Relaxed structures: amorphous Ge25Si8Se53Te14

A learned potential made each cell by melting and quenching, and DFT then relaxed it at 0 K.

A cell of the glass, with its volume free (25 Ge, 53 Se, 8 Si and 14 Te atoms), relaxed in r2SCAN+rVV10:
100
Lattice="14.5242 0 0 0 14.5242 0 0 0 14.5242" pbc="T T T"
Se 2.806 3.3 0.266
Ge 6.138 1.793 0.42
Ge 4.568 4.901 0.357
Ge 13.479 11.172 0.42
Te 14.005 8.512 0.581
Se 10.714 3.453 0.736
Si 6.276 10.589 1.016
Se 6.495 3.966 1.308
Se 13.672 1.006 1.506
Se 3.957 6.8 1.615
Se 9.931 13.977 1.597
Se 8.404 11.067 1.691
Ge 11.295 1.373 1.791
Se 2.388 13.891 1.912
Se 6.022 0.412 2.36
Te 1.329 9.02 2.546
Te 13.249 12.076 2.876
Ge 11.04 4.2 3.006
Se 9.319 5.855 2.96
Se 5.211 10.314 3.021
Ge 3.8 0.815 3.175
Se 2.927 3.039 3.525
Se 11.95 8.554 3.59
Te 13.53 4.779 3.666
Ge 7.404 10.805 3.849
Ge 1.096 13.074 3.758
Se 10.725 2.057 4.011
Ge 14.025 9.845 4.396
Ge 12.659 6.843 4.987
Se 2.159 11.388 5.01
Ge 9.076 6.767 5.146
Se 7.399 12.853 5.091
Te 14.168 0.198 5.16
Te 2.182 6.506 5.314
Ge 8.502 9.211 5.374
Se 3.924 0.199 5.466
Ge 2.982 2.362 5.822
Se 10.391 10.55 5.932
Se 7.175 5.585 5.983
Se 10.937 6.246 6.528
Te 0.04 7.647 6.622
Se 10.615 14.28 6.647
Ge 9.176 12.453 6.685
Ge 0.838 1.734 6.897
Se 6.791 9.279 7.031
Te 13.242 3.276 7.097
Se 13.519 11.523 7.195
Se 4.386 3.522 7.342
Ge 1.501 12.186 7.318
Se 6.966 1.005 7.563
Ge 3.107 5.496 7.572
Ge 6.816 7.052 7.803
Se 4.74 12.598 7.847
Ge 12.726 13.937 7.994
Se 2.369 9.975 8.202
Se 9.572 3.624 8.294
Se 8.395 12.023 8.925
Ge 6.62 13.567 8.885
Se 1.566 0.751 8.971
Se 1.158 5.488 8.98
Te 4.582 6.961 9.079
Si 8.077 2.143 9.183
Se 10.985 9.455 9.176
Ge 12.801 10.977 9.427
Ge 3.906 11.156 9.518
Se 8.456 7.041 9.573
Te 12.569 2.589 9.732
Si 8.647 4.836 10.035
Se 12.516 6.194 10.064
Se 6.722 3.615 10.302
Se 12.217 13.014 10.294
Se 9.417 0.793 10.442
Ge 0.461 2.213 10.519
Si 12.209 8.361 10.74
Se 14.144 9.573 10.819
Se 5.624 10.084 10.803
Te 2.034 4.333 11.07
Se 5.891 14.215 11.092
Se 2.796 12.29 11.318
Si 7.935 0.061 12.003
Se 9.572 4.503 12.105
Ge 11.572 5.773 12.19
Ge 4.295 10.956 12.575
Se 11.129 8.047 12.744
Se 0.695 1.472 12.788
Se 4.903 5.982 12.779
Se 8.699 12.585 12.766
Se 11.646 0.429 12.998
Te 0.711 6.578 13.024
Te 4.129 1.695 13.314
Se 2.946 9.244 13.544
Se 8.074 1.683 13.582
Se 0.293 12.673 13.667
Si 13.712 0.141 13.901
Te 13.303 4.875 13.946
Se 11.326 11.128 13.963
Si 10.491 13.242 14.02
Si 4.576 7.787 14.16
Se 6.642 8.74 14.23
Se 5.252 12.248 14.32

A cell of the glass, with its volume free (25 Ge, 53 Se, 8 Si and 14 Te atoms), relaxed in r2SCAN+rVV10:
100
Lattice="14.5428 0 0 0 14.5428 0 0 0 14.5428" pbc="T T T"
Se 8.475 0.713 0.048
Te 3.486 8.882 0.146
Ge 1.998 0.441 0.227
Se 9.894 7.888 0.201
Se 1.803 12.654 0.354
Si 13.011 0.535 0.506
Se 9.11 4.226 0.547
Te 12.462 10.465 0.843
Ge 2.478 6.257 1.105
Te 0.168 5.026 1.269
Se 11.676 2.122 1.445
Se 5.901 2.927 1.525
Ge 7.953 11.748 1.537
Si 3.642 3.324 1.704
Te 6.101 13.567 1.901
Se 13.246 8.286 1.98
Se 6.943 9.637 1.953
Si 8.732 8.221 2.194
Se 2.343 1.583 2.335
Se 13.834 14.135 2.442
Se 4.323 12.07 2.918
Se 9.656 12.709 2.908
Se 7.612 6.369 2.964
Se 1.707 10.496 2.994
Ge 11.111 10.858 2.997
Se 3.34 5.064 3.105
Si 12.6 1.314 3.378
Ge 14.255 9.469 3.777
Se 9.133 3.04 3.919
Se 10.093 8.902 3.862
Se 4.647 8.206 4.236
Se 13.44 3.204 4.338
Se 12.741 11.064 4.731
Ge 8.689 5.256 4.826
Se 11.387 0.138 4.921
Ge 2.665 9.404 4.882
Si 4.772 12.24 5.178
Se 6.966 11.625 5.4
Se 0.722 8.155 5.494
Si 9.875 1.715 5.646
Se 10.705 6.083 5.609
Se 4.308 14.43 5.576
Se 7.815 0.801 6.016
Te 6.462 4.867 6.168
Ge 5.294 7.217 6.312
Se 3.272 11.052 6.485
Ge 13.124 2.86 6.694
Se 3.229 3.158 6.925
Ge 7.711 13.17 7.068
Se 3.156 6.892 7.317
Se 0.087 1.138 7.461
Se 10.822 2.712 7.452
Se 6.699 8.666 7.618
Se 9.672 12.003 7.687
Te 13.41 12.221 7.936
Ge 4.475 14.43 7.935
Te 14.138 4.843 8.034
Se 10.521 8.651 7.954
Ge 10.954 6.202 8.101
Te 5.098 2.407 8.436
Ge 1.362 2.941 8.428
Se 6.2 13.1 8.879
Se 8.581 5.46 9.224
Se 14.16 8.651 9.164
Te 2.441 13.74 9.311
Si 7.195 7.342 9.389
Te 12.51 14.268 9.492
Ge 3.523 7.237 9.606
Ge 10.409 12.81 9.814
Ge 13.639 10.782 10.037
Si 10.274 8.802 10.157
Se 5.49 6.159 10.329
Se 3.119 9.482 10.466
Se 1.885 2.768 10.716
Ge 3.736 1.15 10.787
Se 1.844 6.056 10.805
Se 8.085 8.814 10.924
Ge 1.033 8.277 11.041
Se 11.201 10.75 11.073
Se 8.785 13.918 11.135
Se 11.439 7.148 11.269
Ge 9.622 5.592 11.495
Te 10.625 3.146 11.568
Te 0.273 11.607 12.136
Se 6.719 3.268 12.193
Ge 4.917 8.903 12.44
Ge 3.137 12.613 12.727
Te 14.305 8.565 13.238
Ge 8.76 2.71 13.321
Te 13.787 5.759 13.343
Se 3.874 0.623 13.355
Ge 9.631 13.604 13.368
Se 12.026 13.644 13.498
Se 0.084 1.37 13.66
Ge 8.592 6.141 13.799
Se 4.908 11.003 13.767
Se 8.718 11.482 13.844
Se 3.238 4.229 14.085
Ge 5.677 4.247 14.11
Se 6.275 6.561 14.175

A cell of the glass, with its volume free (25 Ge, 53 Se, 8 Si and 14 Te atoms), relaxed in r2SCAN+rVV10:
100
Lattice="14.5655 0 0 0 14.5655 0 0 0 14.5655" pbc="T T T"
Se 6.09 7.395 0.066
Se 5.862 0.854 0.166
Te 13.201 13.554 0.226
Ge 14.161 11.183 0.346
Si 7.804 2.086 0.38
Ge 0.63 3.685 0.622
Se 2.984 3.406 0.67
Se 3.368 10.815 1.03
Se 7.548 4.156 1.31
Se 11.893 6.171 1.595
Si 8.184 13.544 1.697
Se 9.129 1.067 1.923
Se 8.843 8.21 1.947
Ge 11.228 8.445 1.924
Se 9.836 11.98 1.902
Ge 1.275 10.521 2.098
Se 1.825 0.276 2.536
Se 0.825 8.233 2.533
Se 14.037 3.432 2.689
Ge 3.034 2.305 2.778
Te 12.511 14.005 2.825
Ge 14.387 1.128 3.487
Se 5.279 1.815 3.452
Se 6.843 12.951 3.476
Se 12.063 9.953 3.585
Si 8.169 9.083 3.962
Ge 8.673 11.459 3.978
Se 6.058 5.381 4.113
Se 5.872 8.999 4.065
Te 1.41 11.929 4.298
Ge 13.975 8.749 4.376
Se 2.404 3.832 4.507
Ge 4.739 3.602 4.947
Se 10.655 0.531 5.307
Se 13.442 6.649 5.327
Si 5.338 7.149 5.344
Se 9.286 7.932 5.587
Se 3.084 7.23 5.705
Ge 6.429 0.462 5.896
Te 12.857 3.541 5.898
Se 0.686 10.039 5.868
Ge 14.164 1.261 6.022
Se 8.726 3.737 6.204
Te 9.707 12.007 6.305
Te 4.841 13.079 6.727
Te 12.765 13.739 6.752
Ge 9.85 1.787 7.063
Se 4.959 2.667 7.145
Si 9.855 9.584 7.103
Se 1.527 1.53 7.387
Se 6.168 7.065 7.447
Ge 12.737 7.338 7.55
Se 12.108 9.599 7.557
Te 6.339 11.075 7.846
Ge 7.205 3.074 7.879
Ge 1.092 5.171 7.87
Se 0.321 12.518 7.925
Ge 3.845 7.218 7.987
Se 7.903 0.769 8.156
Ge 12.289 3.928 8.364
Se 11.042 5.958 8.467
Se 0.144 7.437 8.869
Se 8.722 8.813 8.938
Se 3.167 9.275 8.963
Ge 1.053 14.401 9.047
Se 11.01 2.117 9.141
Se 3.164 5.381 9.271
Se 14.287 3.921 9.687
Se 7.493 4.4 9.775
Se 3.159 13.695 9.841
Te 7.752 12.565 9.941
Ge 9.217 10.544 10.534
Te 11.579 11.574 10.537
Se 6.163 7.611 10.732
Se 14.091 0.336 10.845
Se 5.789 0.926 10.86
Ge 4.279 8.975 11.033
Se 2.44 2.724 11.145
Ge 0.088 6.027 11.099
Si 3.573 0.764 11.376
Ge 6.818 2.961 11.579
Te 10.152 13.524 11.868
Se 12.313 6.186 12.019
Se 4.672 11.074 12.068
Si 0.969 1.37 12.287
Te 0.529 11.109 12.492
Se 2.879 7.991 12.685
Ge 7.42 7.979 12.71
Te 9.023 2.246 12.753
Se 8.774 6.007 12.76
Se 5.338 4.277 12.865
Se 8.625 9.982 12.865
Se 2.559 0.071 13.337
Ge 2.83 10.282 13.349
Se 13.977 2.415 13.574
Si 6.976 5.375 14.034
Ge 13.093 6.737 14.162
Te 12.288 9.359 14.213
Se 7.085 13.441 14.253
Se 0.787 5.973 14.477

A cell of the glass, with its volume free (25 Ge, 53 Se, 8 Si and 14 Te atoms), relaxed in r2SCAN+rVV10:
100
Lattice="14.576 0 0 0 14.576 0 0 0 14.576" pbc="T T T"
Te 4.609 5.641 0.003
Se 10.213 9.095 0.197
Se 4.037 9.575 0.344
Te 1.133 3.413 0.438
Se 9.203 5.368 0.523
Ge 14.327 8.109 0.486
Se 13.531 14.547 0.458
Ge 10.992 6.919 0.74
Ge 13.19 2.47 0.973
Se 1.642 12.081 1.135
Se 10.305 12.336 1.1
Ge 2.721 1.487 1.456
Se 8.19 0.96 1.6
Se 13.293 9.982 1.637
Se 7.269 11.116 2.093
Si 0.305 13.634 2.134
Ge 11.724 13.922 2.069
Se 4.589 2.775 2.16
Ge 8.774 9.247 2.208
Ge 5.602 9.398 2.163
Te 1.301 7.161 2.269
Se 7.037 7.535 2.472
Ge 10.078 0.967 3.021
Se 11.564 6.681 3.044
Se 1.592 0.531 3.338
Ge 0.968 9.673 3.278
Te 10.743 3.405 3.519
Ge 12.115 8.934 3.493
Te 13.388 2.637 3.581
Se 13.278 12.919 3.604
Se 10.148 10.062 4.081
Te 3.989 9.749 4.217
Ge 5.142 2.032 4.348
Se 7.339 2.973 4.589
Te 5.64 14.108 4.839
Se 9.769 14.367 5.082
Se 13.83 8.826 5.21
Se 1.732 5.624 5.453
Se 5.348 5.809 5.486
Ge 7.737 0.85 5.614
Se 7.492 8.626 5.691
Ge 5.168 8.18 5.971
Se 12.76 5.255 6.072
Se 1.141 11.8 6.129
Se 3.702 2.498 6.163
Si 3.597 4.776 6.495
Se 11.856 11.91 6.514
Si 13.833 10.758 6.647
Si 0.219 5.21 7.113
Se 9.244 4.716 7.228
Ge 0.719 14.204 7.218
Si 11.456 4.392 7.742
Se 3.765 8.973 7.715
Se 7.38 11.65 7.794
Ge 8.012 9.383 7.861
Se 7.644 1.162 7.984
Se 11.44 2.119 8.051
Se 10.302 8.744 8.092
Se 0.613 3.243 8.216
Si 9.257 2.725 8.382
Si 11.454 10.665 8.406
Se 13.569 9.824 8.724
Se 3.914 4.964 8.775
Se 0.626 6.739 8.765
Se 2.705 14.435 8.78
Se 13.805 13.514 9.108
Si 1.73 4.843 9.43
Se 7.058 7.881 9.445
Se 12.158 5.493 9.572
Ge 5.004 8.943 9.762
Se 10.596 12.186 9.881
Ge 7.241 11.851 10.195
Ge 1.116 13.95 10.396
Se 8.811 3.065 10.608
Se 5.044 11.076 10.748
Ge 10.606 4.572 11.109
Te 6.935 14.293 11.139
Se 3.741 7.649 11.311
Te 9.264 10.624 11.423
Se 9.715 6.724 11.534
Se 0.026 1.199 11.561
Se 1.519 4.861 11.689
Se 2.152 12.199 11.753
Te 12.086 9.417 12.199
Se 3.83 1.722 12.549
Ge 1.65 2.619 12.483
Se 12.123 3.568 12.571
Te 12.733 11.999 12.632
Te 6.266 4.522 12.681
Se 10.46 0.514 12.99
Ge 8.094 6.307 13.172
Se 7.163 8.5 13.35
Se 1.022 9.09 13.274
Ge 4.862 7.932 13.397
Ge 0.567 11.434 13.388
Te 6.793 13.099 13.594
Se 12.952 6.386 14.078
Te 2.978 14.363 14.064
Ge 10.684 2.578 14.326
Ge 9.031 14.013 14.521

A cell of the glass, with its volume free (25 Ge, 53 Se, 8 Si and 14 Te atoms), relaxed in r2SCAN+rVV10:
100
Lattice="14.6958 0 0 0 14.6958 0 0 0 14.6958" pbc="T T T"
Se 3.851 10.556 0.007
Ge 4.154 12.942 0.08
Se 14.598 5.036 0.329
Ge 1.508 10.513 0.317
Ge 1.656 6.671 0.527
Se 6.372 13.354 0.604
Ge 9.97 2.111 0.953
Te 5.148 4.729 1.085
Ge 12.085 12.922 1.158
Ge 1.459 1.62 1.424
Ge 6.937 6.563 1.419
Se 12.2 2.07 1.713
Se 9.628 13.018 1.733
Te 2.842 13.966 2.09
Se 13.246 8.013 2.155
Se 9.908 9.34 2.215
Ge 5.511 0.334 2.305
Se 8.221 1.851 2.542
Se 1.16 10.781 2.672
Se 8.672 5.725 2.821
Se 6.057 8.294 2.841
Se 2.109 6.894 2.859
Se 2.705 2.935 3.14
Ge 0.55 8.584 3.311
Si 11.859 9.295 3.347
Te 12.624 11.736 3.761
Se 6.478 13.373 3.903
Ge 12.402 2.868 3.964
Ge 10.08 12.55 3.958
Se 13.78 4.794 4.105
Ge 7.665 7.301 4.281
Ge 0.905 3.298 4.542
Ge 9.26 9.116 4.519
Te 14.176 1.033 4.641
Si 9.083 1.604 4.625
Se 10.465 3.348 5.24
Se 10.403 14.547 5.263
Se 11.374 8.454 5.408
Se 8.674 11.221 5.373
Se 3.802 7.204 5.536
Se 3.767 11.105 5.481
Se 0.22 8.912 5.641
Se 7.182 2.051 5.831
Ge 6.296 14.524 5.91
Se 3.949 0.313 6.222
Se 7.182 5.988 6.183
Se 0.908 12.991 6.375
Te 2.208 3.853 6.701
Si 3.14 12.932 6.717
Ge 1.868 7.633 6.817
Ge 5.463 7.204 7.234
Ge 0.549 0.566 7.269
Si 4.06 10.35 7.606
Se 7.365 13.259 7.648
Se 0.816 5.667 7.739
Se 6.164 9.413 7.715
Te 12.583 0.541 8.135
Se 12.825 11.666 8.296
Se 2.43 9.074 8.614
Se 12.88 8.051 8.729
Se 3.894 12.278 8.799
Se 9.273 1.331 9.031
Se 5.056 5.855 9.148
Si 7.388 0.066 9.363
Se 13.25 2.521 9.585
Se 8.623 7.292 9.647
Se 5.472 1.246 9.684
Si 13.278 13.37 9.749
Si 12.576 10.004 9.869
Se 0.784 13.918 10.098
Te 2.544 2.702 10.376
Te 8.84 3.346 10.511
Ge 6.437 7.148 10.6
Te 12.255 6.668 10.801
Se 10.505 10.208 10.807
Ge 0.323 1.466 10.865
Si 10.143 7.977 11.24
Te 1.226 4.91 11.272
Se 14.325 10.18 11.313
Se 7.649 13.691 11.367
Te 5.041 9.163 11.472
Se 12.189 13.448 11.724
Ge 5.741 0.358 11.91
Te 3.551 13.786 12.388
Se 6.729 5.704 12.465
Ge 8.529 2.36 12.91
Ge 13.366 11.658 12.896
Te 7.162 9.825 13.03
Se 14.218 1.734 13.091
Se 6.213 2.098 13.449
Ge 1.015 3.583 13.504
Se 10.069 7.418 13.454
Se 9.803 0.56 13.853
Ge 7.698 7.402 13.866
Te 3.911 6.379 13.98
Se 0.647 8.516 14.049
Se 0.605 12.512 14.013
Se 2.961 2.584 14.371
Se 9.326 4.046 14.418
Se 11.789 10.881 14.421

A cell of the glass, with its volume free (25 Ge, 53 Se, 8 Si and 14 Te atoms), relaxed in r2SCAN+rVV10:
100
Lattice="14.598 0 0 0 14.598 0 0 0 14.598" pbc="T T T"
Se 4.087 9.991 0.135
Ge 10.812 14.189 0.092
Ge 7.278 1.275 0.292
Se 5.71 14.158 0.678
Se 6.88 3.572 0.797
Se 3.305 4.27 1.081
Si 6.054 9.485 1.146
Ge 0.663 5.139 1.255
Te 0.072 11.599 1.278
Se 2.202 0.958 1.41
Se 12.13 5.921 1.611
Se 12.51 1.967 1.97
Se 8.67 0.82 2.168
Ge 8.622 3.225 2.375
Ge 11.098 3.909 2.415
Se 1.648 7.143 2.363
Se 10.96 12.968 2.432
Se 6.137 7.682 2.554
Se 6.375 11.233 2.569
Si 2.669 2.746 2.742
Si 13.019 12.062 3.129
Ge 11.805 0.376 3.607
Se 0.739 3.77 3.606
Si 6.734 9.419 3.921
Se 12.636 9.965 3.948
Te 2.083 10.24 3.943
Se 4.202 2.05 4.201
Se 7.754 3.982 4.423
Ge 1.624 5.934 4.38
Se 8.94 9.234 4.481
Se 13.69 13.776 4.509
Se 11.595 4.454 4.675
Te 3.041 12.564 5.018
Te 9.965 0.724 5.409
Se 3.761 5.699 5.413
Ge 9.73 3.317 5.547
Se 5.384 9.258 5.736
Se 7.268 12.632 5.7
Te 14.24 6.953 5.762
Ge 3.537 3.387 6.118
Ge 1.044 9.194 6.209
Si 12.312 10.373 6.194
Ge 8.767 10.856 6.212
Ge 5.165 11.556 6.249
Se 10.82 12.058 6.575
Se 1.442 2.973 6.847
Se 11.511 8.392 7.031
Se 14.257 10.934 7.199
Se 5.436 2.845 7.465
Se 9.531 4.122 7.732
Se 2.737 8.659 7.706
Se 6.422 6.611 7.767
Se 12.261 1.39 7.936
Te 2.128 0.049 7.978
Ge 1.821 6.263 8.077
Se 8.101 9.895 8.294
Se 5.098 11.905 8.593
Se 8.496 0.939 8.787
Si 10.331 2.264 8.801
Ge 5.402 4.748 8.907
Ge 10.213 8.999 8.954
Te 2.645 12.161 9.118
Se 14.528 7.439 9.573
Se 9.988 6.778 9.747
Ge 7.605 6.648 9.796
Se 3.004 1.47 9.906
Si 13.078 2.137 9.948
Se 14.575 3.794 9.864
Te 9.664 13.511 9.939
Te 3.333 5.332 10.213
Ge 12.84 5.544 10.208
Se 7.11 4.478 10.61
Se 11.079 2.881 10.871
Se 13.883 0.245 10.965
Se 3.487 9.06 11.046
Se 6.956 8.536 11.075
Te 10.57 10.585 11.057
Ge 1.21 8.355 11.316
Se 6.058 13.336 11.492
Ge 1.447 0.975 11.631
Se 0.248 10.455 11.866
Ge 8.3 13.839 12.141
Se 13.196 5.374 12.693
Ge 12.623 10.228 12.658
Se 8.395 1.518 12.817
Se 4.637 2.192 12.957
Se 1.063 2.915 13.021
Te 2.299 13.503 13.043
Ge 4.72 14.394 13.131
Ge 7.424 7.576 13.185
Ge 3.798 8.152 13.241
Te 9.185 5.665 13.437
Te 1.532 6.906 13.435
Se 5.402 6.454 13.744
Te 13.073 12.608 13.806
Ge 11.595 6.576 13.908
Se 9.163 12.527 13.913
Si 2.812 2.435 14.344
Se 7.91 9.507 14.429
Se 12.058 8.852 14.524
